Relaxed structures from a DFT study of these cases:
- Al on Si's site with added H near the interface of nitrided SiO2 on the polar faces of 4H-SiC
- Al on Si's site near the interface of nitrided SiO2 on the polar faces of 4H-SiC

They can include metastable forms and reference structures, such as a clean host or a free molecule. Learned potentials proposed many of the starting structures, and made any amorphous part.

A periodic cell (AlC83H3N13O62Si121, charge -1), relaxed in r2SCAN:
283
Lattice="11.0972 0 0 -0.4268 11.089 0 -0.4669 -0.38 26.8402" pbc="T T T"
C 7.984 0.705 0.545
C 2.024 2.062 0.717
C 3.285 7.291 0.699
C 0.207 7.951 0.69
C 10.127 2.943 0.799
C 6.338 6.52 0.759
N 5.003 1.38 0.923
C 1.213 5.061 0.865
N 8.373 8.789 0.888
N 5.404 9.568 0.867
N 2.448 10.252 0.942
N 10.542 10.973 0.898
N 7.092 3.611 0.97
N 4.191 4.287 0.972
N 9.248 5.828 1.005
Si 9.728 1.137 1.315
Si 5.025 7.856 1.29
Si 1.992 8.554 1.339
Si 10.044 9.292 1.303
Si 7.102 10.009 1.261
Si 1.575 0.326 1.368
Si 6.678 1.906 1.355
Si 3.756 2.591 1.369
Si 0.762 3.336 1.431
Si 8.774 4.139 1.436
Si 5.84 4.78 1.441
Si 2.942 5.517 1.432
Si 8.047 7.079 1.41
Si 4.137 10.76 1.368
Si -0.16 6.253 1.471
C 9.682 1.137 3.214
C 6.708 1.859 3.241
C 4.992 7.776 3.201
C 1.991 8.5 3.232
C 10.124 9.242 3.212
C 7.127 10.032 3.186
C 1.576 0.381 3.252
C 3.711 2.594 3.26
C 0.744 3.337 3.293
C 8.829 4.091 3.298
C 5.854 4.832 3.302
C 2.881 5.567 3.295
C -0.121 6.291 3.317
C 7.978 7.06 3.28
C 4.14 10.736 3.251
Si 6.275 0.143 3.884
Si 3.285 0.871 3.899
Si 0.299 1.607 3.893
Si 8.405 2.356 3.894
Si 5.425 3.092 3.903
Si 2.452 3.832 3.919
Si 10.545 4.564 3.927
Si 7.555 5.331 3.927
Si 4.581 6.065 3.912
Si 1.589 6.789 3.914
Si 9.688 7.541 3.911
Si 6.698 8.3 3.867
Si 3.708 9.009 3.872
Si 0.72 9.742 3.882
Si 8.836 10.49 3.852
C 6.276 0.141 5.78
C 3.288 0.875 5.788
C 0.299 1.609 5.778
C 8.409 2.355 5.781
C 5.432 3.097 5.785
C 2.446 3.837 5.796
C 10.545 4.573 5.799
C 7.555 5.328 5.803
C 4.578 6.066 5.796
C 1.586 6.792 5.798
C 9.686 7.539 5.792
C 6.693 8.286 5.772
C 3.71 9.006 5.774
C 0.726 9.739 5.774
C 8.835 10.483 5.754
Si 1.58 0.373 6.416
Si 9.688 1.114 6.399
Si 6.705 1.863 6.421
Si 3.728 2.602 6.415
Si 0.732 3.339 6.412
Si 8.831 4.087 6.412
Si 5.85 4.826 6.427
Si 2.873 5.564 6.424
Si -0.13 6.306 6.417
Si 7.978 7.053 6.424
Si 4.992 7.787 6.426
Si 2.005 8.515 6.429
Si 10.116 9.26 6.417
Si 7.128 10.002 6.413
Si 4.141 10.732 6.42
C 1.584 0.369 8.289
C 9.685 1.111 8.268
C 6.703 1.867 8.306
C 3.737 2.608 8.28
C 0.731 3.344 8.28
C 8.825 4.093 8.28
C 5.847 4.825 8.312
C 2.876 5.563 8.298
C -0.135 6.313 8.289
C 7.979 7.049 8.312
C 4.991 7.782 8.314
C 2.004 8.511 8.317
C 10.117 9.261 8.3
C 7.128 9.998 8.303
C 4.142 10.73 8.307
Si 7.985 0.635 8.942
Si 4.992 1.369 8.945
Si 2.036 2.094 8.899
Si 10.095 2.841 8.872
Si 7.129 3.596 8.941
Si 1.159 5.097 8.9
Si 9.266 5.809 8.938
Si 8.414 8.776 8.949
Si -0.127 -0.103 8.953
Si 4.143 4.326 8.957
Si 6.271 6.551 8.951
Si 3.284 7.282 8.966
Si 0.292 8.03 8.957
Si 5.42 9.502 8.957
Si 2.435 10.233 8.977
C 2.062 2.153 10.72
C 10.086 2.842 10.719
C -0.189 -0.111 10.815
C 7.97 0.644 10.836
C 4.983 1.369 10.84
C 7.136 3.601 10.834
C 1.157 5.123 10.761
C 9.269 5.806 10.838
C 6.276 6.548 10.845
C 8.41 8.771 10.841
C 2.477 10.18 10.847
C 4.158 4.335 10.864
C 3.282 7.26 10.871
C 0.279 8.029 10.864
C 5.428 9.487 10.856
Si 0.742 3.34 11.159
Si 9.705 1.139 11.432
Si 6.686 1.875 11.446
Si 8.867 4.066 11.441
Si 7.987 7.05 11.444
Al 1.584 0.407 11.54
Si 3.688 2.607 11.463
Si 5.865 4.828 11.482
Si 2.846 5.54 11.493
Si -0.122 6.292 11.491
Si 4.985 7.756 11.497
Si 1.994 8.507 11.489
Si 10.114 9.298 11.475
Si 7.124 10.003 11.46
Si 4.131 10.719 11.467
C 0.732 3.325 12.888
C 9.724 1.177 13.34
C 6.681 1.889 13.32
C 7.997 7.061 13.313
C 3.683 2.613 13.39
C 8.899 4.057 13.363
C 5.902 4.836 13.4
C 2.824 5.508 13.435
C -0.131 6.26 13.448
C 4.968 7.729 13.423
C 1.964 8.493 13.389
C 10.116 9.318 13.4
C 7.113 10.015 13.352
C 4.132 10.718 13.373
C 1.583 0.426 13.644
Si 0.364 1.837 13.933
Si 8.409 2.362 13.927
Si 2.208 3.741 13.901
Si -0.374 4.388 13.905
Si 7.659 5.333 13.93
Si 3.68 8.989 13.942
Si 8.813 10.56 13.95
Si 6.254 0.163 13.954
Si 5.417 3.131 13.993
Si 9.678 7.591 13.964
Si 6.698 8.27 13.977
Si 3.318 0.889 14.053
Si 4.55 5.97 14.057
Si 1.564 6.737 14.085
Si 0.719 9.765 14.108
C 0.722 3.333 15.211
H 6.71 8.261 15.46
O 8.399 2.2 15.574
O 7.941 5.451 15.553
O 3.489 8.93 15.572
O 8.573 10.742 15.595
N 6.322 0.414 15.706
O 3.671 0.982 15.677
O 4.555 5.69 15.706
N 9.507 7.768 15.685
N 5.396 3.115 15.763
N 1.628 6.779 15.876
N 0.737 9.405 15.861
Si 7.944 0.76 16.196
Si 5.091 1.477 16.31
H 0.706 3.323 16.301
Si 2.135 8.42 16.306
Si 8.982 6.315 16.439
Si 5.014 4.502 16.732
O 10.345 5.434 16.729
Si -0.62 8.758 16.722
Si 0.606 6.242 17.186
O 6.116 5.174 17.734
O 7.941 0.874 17.781
O 3.914 3.936 17.834
O 8.224 6.769 17.767
O 0.023 7.664 17.756
O 2.603 8.389 17.837
O 4.952 1.538 17.936
O 9.75 9.669 17.854
Si 6.873 6.351 18.53
O 1.159 5.642 18.62
O 5.957 7.681 18.698
O 0.285 0.643 18.829
Si 4.008 2.596 18.753
O 2.532 1.974 18.961
Si 10.009 10.467 19.226
Si 7.629 0.393 19.278
O 6.037 10.345 19.333
Si 2.474 8.841 19.363
O 2.074 10.407 19.372
Si 1.731 0.731 19.561
Si 5.54 8.842 19.746
O 9.009 -0.226 19.811
O 7.428 5.818 19.948
Si 0.681 6.372 20.025
O 3.952 8.782 20.01
O 7.404 1.739 20.144
O 10.138 6.22 20.128
O 1.439 7.829 20.111
O 4.614 2.825 20.229
O -0.379 9.806 20.569
Si 8.8 5.526 20.756
O 8.921 3.897 20.872
O 6.233 8.449 21.148
O 1.426 0.861 21.165
Si 7.913 2.712 21.346
O 1.185 5.645 21.394
Si 5.121 2.622 21.744
Si 0.212 10.677 21.828
O 6.543 3.387 21.914
O 5.43 1.076 22.152
O 8.569 6.141 22.225
O 7.598 10.425 22.169
O 8.647 1.839 22.502
Si 6.605 9.207 22.508
O 10.529 0.056 22.773
O 3.981 3.121 22.761
O 1.262 9.909 22.799
Si 8.972 0.332 23.005
Si 1.286 5.782 22.996
O 5.306 9.812 23.249
O 2.337 6.925 23.443
Si 5.278 0.242 23.532
Si 7.725 6.61 23.498
O 7.329 8.163 23.462
O 1.827 4.376 23.555
O 6.393 5.704 23.667
O -0.106 6.128 23.733
O 3.718 0.23 23.872
Si 3.18 3.664 24.044
Si 2.034 10.362 24.158
O 8.626 0.014 24.573
O 4.584 7.32 24.68
O 6.142 0.87 24.771
O 4.195 4.684 24.784
Si 5.292 5.866 24.83
O 8.631 6.534 24.814
Si 2.987 7.525 24.788
O 2.571 9.062 24.928
O 1.502 0.134 25.123
O 2.644 2.534 25.07
Si 10.123 6.052 25.098
O -0.057 2.16 25.207
O 8.268 2.369 25.346
Si 7.601 0.866 25.516
O 9.979 4.468 25.457
Si 1.419 1.654 25.686
Si 9.732 2.911 25.824
O 2.529 6.705 26.118
O -0.289 7.148 26.117
O 6.125 5.875 26.206
H 0.792 4.687 26.615

A periodic cell (AlC83H3N13O62Si121, charge -1), relaxed in HSE06:
283
Lattice="11.0972 0 0 -0.4268 11.089 0 -0.4669 -0.38 26.8402" pbc="T T T"
C 7.99 0.704 0.559
C 2.031 2.064 0.731
C 3.288 7.295 0.707
C 0.205 7.948 0.695
C 10.13 2.942 0.819
C 6.335 6.522 0.767
N 5.007 1.38 0.945
C 1.214 5.062 0.883
N 8.374 8.79 0.909
N 5.406 9.569 0.89
N 10.545 10.973 0.918
N 7.095 3.612 0.99
N 4.194 4.288 0.994
N 9.247 5.828 1.026
N 2.45 10.252 0.962
Si 9.731 1.136 1.331
Si 5.026 7.858 1.311
Si 10.046 9.29 1.319
Si 7.104 10.009 1.28
Si 1.578 0.326 1.383
Si 6.682 1.906 1.372
Si 3.761 2.592 1.388
Si 0.766 3.336 1.447
Si 2.946 5.52 1.447
Si 8.046 7.08 1.425
Si 1.992 8.553 1.353
Si 4.139 10.761 1.389
Si 8.774 4.14 1.455
Si 5.842 4.782 1.458
Si -0.161 6.253 1.487
C 9.683 1.137 3.227
C 4.992 7.777 3.216
C 1.991 8.5 3.243
C 10.126 9.242 3.223
C 7.129 10.033 3.2
C 1.578 0.382 3.264
C 6.711 1.859 3.255
C 3.713 2.595 3.274
C 0.746 3.337 3.307
C 8.83 4.092 3.313
C 5.855 4.833 3.316
C 2.882 5.569 3.308
C -0.121 6.292 3.331
C 7.977 7.061 3.293
C 4.142 10.737 3.267
Si 6.276 0.144 3.896
Si 3.286 0.873 3.91
Si 0.3 1.607 3.902
Si 8.406 2.356 3.905
Si 5.428 3.093 3.913
Si 2.454 3.833 3.929
Si 10.546 4.565 3.937
Si 7.556 5.333 3.938
Si 4.582 6.067 3.924
Si 1.59 6.79 3.925
Si 9.688 7.542 3.921
Si 6.698 8.302 3.879
Si 3.708 9.009 3.883
Si 0.722 9.742 3.891
Si 8.838 10.49 3.862
C 6.276 0.142 5.788
C 3.289 0.876 5.795
C 0.3 1.61 5.785
C 8.41 2.355 5.788
C 5.434 3.098 5.792
C 2.447 3.838 5.803
C 10.546 4.574 5.806
C 7.555 5.329 5.811
C 4.579 6.067 5.803
C 1.586 6.793 5.805
C 9.686 7.54 5.798
C 6.693 8.287 5.779
C 3.709 9.007 5.782
C 0.726 9.739 5.78
C 8.835 10.483 5.76
Si 1.581 0.373 6.419
Si 9.688 1.114 6.402
Si 6.706 1.864 6.426
Si 3.729 2.604 6.418
Si 0.733 3.339 6.416
Si 8.832 4.088 6.415
Si 5.85 4.827 6.432
Si 2.874 5.565 6.427
Si -0.13 6.308 6.42
Si 7.977 7.055 6.429
Si 4.992 7.789 6.431
Si 2.005 8.516 6.434
Si 10.117 9.261 6.421
Si 7.129 10.004 6.418
Si 4.141 10.733 6.424
C 1.583 0.369 8.289
C 9.684 1.111 8.268
C 6.703 1.867 8.308
C 3.738 2.609 8.28
C 0.731 3.345 8.282
C 8.825 4.094 8.281
C 5.846 4.826 8.313
C 2.877 5.564 8.299
C -0.136 6.315 8.289
C 7.979 7.05 8.314
C 4.99 7.782 8.316
C 2.004 8.512 8.318
C 10.117 9.262 8.3
C 7.127 9.999 8.305
C 4.141 10.731 8.308
Si 7.985 0.636 8.94
Si 4.991 1.369 8.944
Si 2.038 2.094 8.894
Si 10.094 2.841 8.867
Si 7.129 3.597 8.94
Si 1.16 5.099 8.896
Si 9.266 5.81 8.936
Si 6.27 6.551 8.95
Si 8.414 8.777 8.947
Si -0.127 -0.102 8.95
Si 4.143 4.327 8.956
Si 3.283 7.282 8.966
Si 0.291 8.03 8.956
Si 5.419 9.502 8.956
Si 2.434 10.234 8.975
C 2.063 2.154 10.712
C 10.084 2.842 10.711
C 10.906 -0.111 10.809
C 7.969 0.646 10.831
C 4.982 1.37 10.835
C 7.136 3.603 10.829
C 1.156 5.126 10.754
C 9.269 5.806 10.833
C 6.275 6.548 10.841
C 8.409 8.772 10.836
C 2.477 10.178 10.842
C 4.157 4.336 10.86
C 3.28 7.26 10.867
C 0.277 8.029 10.859
C 5.427 9.487 10.851
Si 0.741 3.342 11.14
Si 9.704 1.14 11.424
Si 6.685 1.877 11.437
Si 8.867 4.066 11.432
Si 7.987 7.051 11.435
Al 1.583 0.408 11.534
Si 3.688 2.608 11.456
Si 5.864 4.829 11.476
Si 2.844 5.539 11.488
Si -0.123 6.292 11.484
Si 4.983 7.756 11.491
Si 1.992 8.506 11.481
Si 10.112 9.298 11.468
Si 7.123 10.005 11.451
Si 4.131 10.719 11.46
C 0.73 3.325 12.867
C 9.724 1.179 13.328
C 6.678 1.891 13.308
C 8.9 4.056 13.349
C 7.997 7.063 13.301
C 7.111 10.017 13.339
C 3.68 2.615 13.379
C 5.903 4.837 13.391
C 2.821 5.506 13.426
C -0.134 6.258 13.436
C 4.966 7.727 13.414
C 1.961 8.491 13.378
C 10.113 9.319 13.389
C 4.13 10.718 13.362
C 1.581 0.427 13.634
Si 6.251 0.166 13.94
Si 0.362 1.84 13.912
Si 8.408 2.362 13.912
Si 2.203 3.74 13.882
Si -0.375 4.386 13.886
Si 7.662 5.335 13.915
Si 3.676 8.988 13.928
Si 8.809 10.563 13.936
Si 3.317 0.891 14.038
Si 5.414 3.132 13.982
Si 4.548 5.967 14.046
Si 9.678 7.591 13.95
Si 6.697 8.272 13.961
Si 1.561 6.736 14.073
Si 0.717 9.764 14.092
C 0.718 3.331 15.181
H 6.713 8.267 15.443
O 7.952 5.453 15.533
O 8.397 2.2 15.556
O 3.483 8.925 15.556
O 8.564 10.745 15.577
N 6.318 0.42 15.688
O 3.672 0.985 15.657
O 4.551 5.681 15.693
N 9.508 7.768 15.671
N 5.392 3.117 15.75
N 0.734 9.401 15.838
N 1.624 6.779 15.863
Si 7.938 0.763 16.175
Si 5.088 1.481 16.292
H 0.701 3.317 16.27
Si 2.127 8.418 16.283
Si 8.988 6.315 16.422
Si 5.015 4.501 16.723
O 10.349 5.434 16.713
Si -0.616 8.756 16.704
Si 0.604 6.245 17.174
O 6.116 5.18 17.717
O 8.225 6.764 17.748
O 0.02 7.663 17.738
O 7.935 0.876 17.76
O 3.927 3.934 17.834
O 2.587 8.403 17.815
O 9.777 9.677 17.839
O 4.946 1.537 17.915
Si 6.88 6.348 18.517
O 1.152 5.645 18.61
Si 4.009 2.588 18.742
O 5.969 7.677 18.696
O 0.283 0.654 18.824
O 2.532 1.971 18.941
Si 10.015 10.473 19.214
Si 7.629 0.385 19.252
Si 2.468 8.844 19.342
O 6.037 10.341 19.305
O 2.066 10.409 19.368
Si 1.729 0.734 19.55
Si 5.537 8.845 19.729
O 9.005 -0.242 19.778
O 7.44 5.813 19.931
Si 0.68 6.375 20.017
O 3.949 8.781 19.975
O 7.409 1.722 20.129
O 10.141 6.209 20.128
O 1.435 7.832 20.089
O 4.604 2.795 20.225
O -0.378 9.83 20.568
Si 8.803 5.51 20.745
O 8.92 3.881 20.846
O 6.215 8.472 21.14
O 1.431 0.876 21.152
Si 7.91 2.702 21.325
O 1.183 5.668 21.395
Si 5.122 2.613 21.738
Si 0.214 10.702 21.822
O 6.541 3.382 21.882
O 5.44 1.079 22.17
O 8.566 6.103 22.221
O 7.629 10.411 22.165
O 8.632 1.837 22.492
Si 6.62 9.208 22.499
O 10.535 0.087 22.768
O 3.994 3.121 22.761
O 1.261 9.941 22.799
Si 8.976 0.338 23.002
Si 1.288 5.782 22.996
O 5.342 9.823 23.264
O 7.343 8.145 23.428
Si 5.295 0.243 23.547
O 1.841 4.372 23.526
Si 7.733 6.595 23.491
O 2.33 6.922 23.459
O 6.4 5.7 23.688
O -0.095 6.11 23.753
O 3.737 0.218 23.885
Si 3.187 3.667 24.036
Si 2.037 10.372 24.161
O 8.626 0.022 24.567
O 4.579 7.321 24.669
O 6.152 0.873 24.789
O 4.194 4.69 24.778
Si 5.288 5.872 24.837
O 8.643 6.537 24.804
Si 2.985 7.529 24.795
O 2.555 9.061 24.922
O 1.517 0.15 25.13
O 2.645 2.549 25.07
Si 10.126 6.05 25.112
O -0.046 2.175 25.232
O 8.282 2.365 25.365
Si 7.611 0.867 25.526
O 9.976 4.473 25.486
Si 1.43 1.665 25.698
Si 9.739 2.915 25.847
O 2.548 6.725 26.14
O -0.298 7.144 26.14
O 6.098 5.89 26.224
H 0.788 4.688 26.634

A periodic cell (AlC83H3N13O62Si121, net moment 1 μB), relaxed in HSE06:
283
Lattice="11.0972 0 0 -0.4268 11.089 0 -0.4669 -0.38 26.8402" pbc="T T T"
C 7.991 0.703 0.558
C 2.031 2.063 0.73
C 3.288 7.294 0.703
C 0.205 7.947 0.692
C 10.131 2.941 0.818
C 6.337 6.521 0.763
N 5.008 1.379 0.946
C 1.215 5.061 0.882
N 8.374 8.789 0.908
N 5.406 9.569 0.89
N 10.545 10.972 0.917
N 7.096 3.611 0.991
N 4.195 4.287 0.994
N 9.248 5.826 1.028
N 2.451 10.251 0.962
Si 9.731 1.136 1.325
Si 5.027 7.857 1.303
Si 1.992 8.552 1.346
Si 10.047 9.29 1.312
Si 7.104 10.01 1.273
Si 1.578 0.326 1.375
Si 6.683 1.904 1.366
Si 3.761 2.591 1.381
Si 0.767 3.334 1.441
Si 8.776 4.138 1.449
Si 2.947 5.519 1.441
Si 8.046 7.079 1.419
Si 4.14 10.76 1.382
Si 5.843 4.781 1.452
Si -0.161 6.252 1.482
C 9.684 1.135 3.226
C 4.993 7.776 3.214
C 1.992 8.499 3.241
C 10.126 9.24 3.222
C 7.129 10.032 3.198
C 1.579 0.381 3.262
C 6.712 1.859 3.253
C 3.714 2.594 3.273
C 0.747 3.336 3.306
C 8.831 4.09 3.313
C 5.856 4.832 3.315
C 2.883 5.567 3.307
C -0.12 6.29 3.33
C 7.978 7.06 3.292
C 4.142 10.736 3.265
Si 6.277 0.143 3.888
Si 3.287 0.872 3.902
Si 0.3 1.606 3.894
Si 8.408 2.355 3.898
Si 5.429 3.092 3.906
Si 2.455 3.832 3.921
Si 10.547 4.563 3.93
Si 7.557 5.332 3.932
Si 4.583 6.066 3.916
Si 1.59 6.789 3.917
Si 9.689 7.54 3.913
Si 6.698 8.301 3.871
Si 3.709 9.008 3.874
Si 0.722 9.741 3.882
Si 8.838 10.488 3.855
C 6.277 0.141 5.786
C 3.289 0.876 5.793
C 0.3 1.609 5.783
C 8.412 2.354 5.788
C 5.436 3.097 5.791
C 2.448 3.837 5.802
C 10.548 4.571 5.806
C 7.557 5.327 5.809
C 4.58 6.066 5.801
C 1.587 6.792 5.803
C 9.687 7.538 5.796
C 6.694 8.286 5.777
C 3.71 9.006 5.779
C 0.726 9.739 5.778
C 8.835 10.481 5.758
Si 1.581 0.373 6.404
Si 9.689 1.112 6.393
Si 6.708 1.863 6.418
Si 3.732 2.604 6.408
Si 0.735 3.338 6.407
Si 8.833 4.086 6.408
Si 5.852 4.827 6.423
Si 2.876 5.565 6.418
Si -0.129 6.306 6.411
Si 7.978 7.053 6.42
Si 4.993 7.788 6.421
Si 2.005 8.514 6.421
Si 10.116 9.258 6.411
Si 7.129 10.002 6.409
Si 4.142 10.733 6.411
C 1.583 0.37 8.286
C 9.687 1.108 8.267
C 6.706 1.867 8.307
C 3.742 2.61 8.279
C 0.734 3.343 8.283
C 8.827 4.092 8.28
C 5.849 4.826 8.311
C 2.877 5.564 8.297
C -0.136 6.311 8.287
C 7.979 7.048 8.312
C 4.99 7.782 8.312
C 2.001 8.51 8.313
C 10.116 9.258 8.298
C 7.127 9.998 8.303
C 4.143 10.733 8.304
Si -0.126 -0.111 8.941
Si 7.987 0.633 8.934
Si 4.997 1.371 8.937
Si 2.046 2.094 8.887
Si 10.095 2.838 8.863
Si 7.132 3.597 8.935
Si 4.147 4.33 8.95
Si 1.163 5.098 8.89
Si 9.266 5.807 8.932
Si 6.271 6.551 8.944
Si 0.289 8.024 8.949
Si 8.411 8.773 8.941
Si 5.42 9.5 8.947
Si 3.286 7.282 8.956
Si 2.438 10.23 8.952
C 2.076 2.143 10.713
C 10.084 2.84 10.71
C -0.185 -0.122 10.806
C 7.974 0.645 10.829
C 4.989 1.378 10.832
C 7.136 3.607 10.828
C 1.157 5.122 10.751
C 9.265 5.806 10.831
C 6.269 6.553 10.838
C 8.399 8.772 10.833
C 5.416 9.49 10.847
C 2.485 10.169 10.828
C 4.157 4.346 10.858
C 3.276 7.269 10.861
C 0.268 8.022 10.855
Si 0.733 3.342 11.143
Si 9.705 1.148 11.435
Si 6.691 1.888 11.445
Si 8.864 4.07 11.437
Si 7.98 7.052 11.438
Si 3.691 2.622 11.468
Si 5.863 4.835 11.482
Si 2.834 5.543 11.496
Si -0.133 6.287 11.491
Si 4.977 7.761 11.498
Si 1.967 8.501 11.497
Si 10.1 9.294 11.477
Si 7.119 10.012 11.459
Si 4.133 10.743 11.477
Al 1.561 0.431 11.566
C 0.732 3.32 12.868
C 9.725 1.177 13.331
C 6.679 1.894 13.31
C 7.994 7.064 13.301
C 7.106 10.018 13.341
C 3.681 2.619 13.382
C 8.9 4.056 13.35
C 5.902 4.839 13.392
C 2.818 5.508 13.427
C -0.135 6.257 13.437
C 4.962 7.729 13.415
C 1.956 8.492 13.38
C 10.109 9.318 13.39
C 4.128 10.723 13.366
C 1.582 0.424 13.635
Si 0.359 1.843 13.924
Si 8.407 2.364 13.922
Si 2.202 3.743 13.889
Si -0.377 4.388 13.892
Si 7.661 5.337 13.922
Si 3.673 8.989 13.934
Si 8.804 10.562 13.944
Si 6.252 0.171 13.95
Si 3.32 0.897 14.05
Si 5.417 3.137 13.993
Si 9.673 7.59 13.959
Si 6.694 8.272 13.968
Si 4.546 5.967 14.054
Si 1.557 6.736 14.086
Si 0.711 9.76 14.105
C 0.718 3.333 15.185
H 6.708 8.268 15.447
O 7.954 5.453 15.534
O 8.4 2.199 15.56
O 3.475 8.932 15.555
O 8.561 10.746 15.579
N 6.318 0.425 15.691
O 3.673 0.99 15.661
O 4.545 5.679 15.693
N 9.503 7.771 15.673
N 5.393 3.121 15.754
N 0.73 9.401 15.84
N 1.624 6.78 15.864
Si 7.938 0.764 16.189
Si 5.088 1.486 16.304
H 0.7 3.318 16.272
Si 2.125 8.42 16.296
Si 8.988 6.315 16.43
Si 5.014 4.505 16.734
O 10.353 5.435 16.701
Si -0.623 8.759 16.712
Si 0.604 6.243 17.181
O 6.119 5.188 17.714
O 8.225 6.766 17.75
O 0.019 7.663 17.735
O 7.929 0.878 17.767
O 3.925 3.934 17.835
O 2.589 8.399 17.82
O 9.773 9.681 17.84
O 4.948 1.542 17.921
Si 6.88 6.353 18.526
O 1.153 5.644 18.61
O 5.971 7.681 18.697
O 0.286 0.652 18.822
Si 4.008 2.591 18.753
O 2.533 1.968 18.94
Si 10.016 10.475 19.22
Si 7.627 0.386 19.265
O 6.035 10.342 19.309
Si 2.47 8.843 19.351
O 2.067 10.406 19.361
Si 1.731 0.732 19.554
Si 5.54 8.845 19.736
O 9.005 -0.241 19.78
O 7.443 5.811 19.933
Si 0.682 6.37 20.025
O 3.95 8.779 19.98
O 7.41 1.727 20.135
O 10.143 6.205 20.126
O 1.434 7.828 20.088
O 4.606 2.802 20.23
O -0.375 9.828 20.568
Si 8.806 5.51 20.751
O 8.922 3.882 20.853
O 6.22 8.47 21.143
O 1.434 0.872 21.154
Si 7.912 2.704 21.333
O 1.188 5.662 21.398
Si 5.123 2.616 21.745
Si 0.216 10.698 21.826
O 6.543 3.384 21.889
O 5.438 1.08 22.171
O 8.569 6.111 22.223
O 7.628 10.414 22.165
O 8.634 1.837 22.498
Si 6.621 9.209 22.503
O 10.536 0.085 22.768
O 3.992 3.124 22.763
O 1.263 9.937 22.801
Si 8.978 0.337 23.003
Si 1.291 5.779 23
O 5.34 9.822 23.263
O 7.345 8.15 23.436
Si 5.293 0.242 23.547
O 1.839 4.371 23.536
Si 7.733 6.599 23.493
O 2.336 6.919 23.459
O 6.4 5.703 23.686
O -0.094 6.113 23.752
O 3.735 0.216 23.887
Si 3.188 3.667 24.04
Si 2.038 10.368 24.163
O 8.628 0.022 24.569
O 4.581 7.322 24.681
O 6.15 0.871 24.79
O 4.196 4.689 24.784
Si 5.291 5.871 24.836
O 8.642 6.535 24.807
Si 2.987 7.528 24.795
O 2.555 9.058 24.928
O 1.517 0.146 25.133
O 2.649 2.547 25.076
Si 10.127 6.05 25.108
O -0.045 2.173 25.231
O 8.281 2.366 25.366
Si 7.611 0.867 25.521
O 9.979 4.474 25.489
Si 1.431 1.663 25.693
Si 9.74 2.915 25.842
O 2.544 6.722 26.14
O -0.297 7.142 26.14
O 6.104 5.884 26.224
H 0.788 4.686 26.633
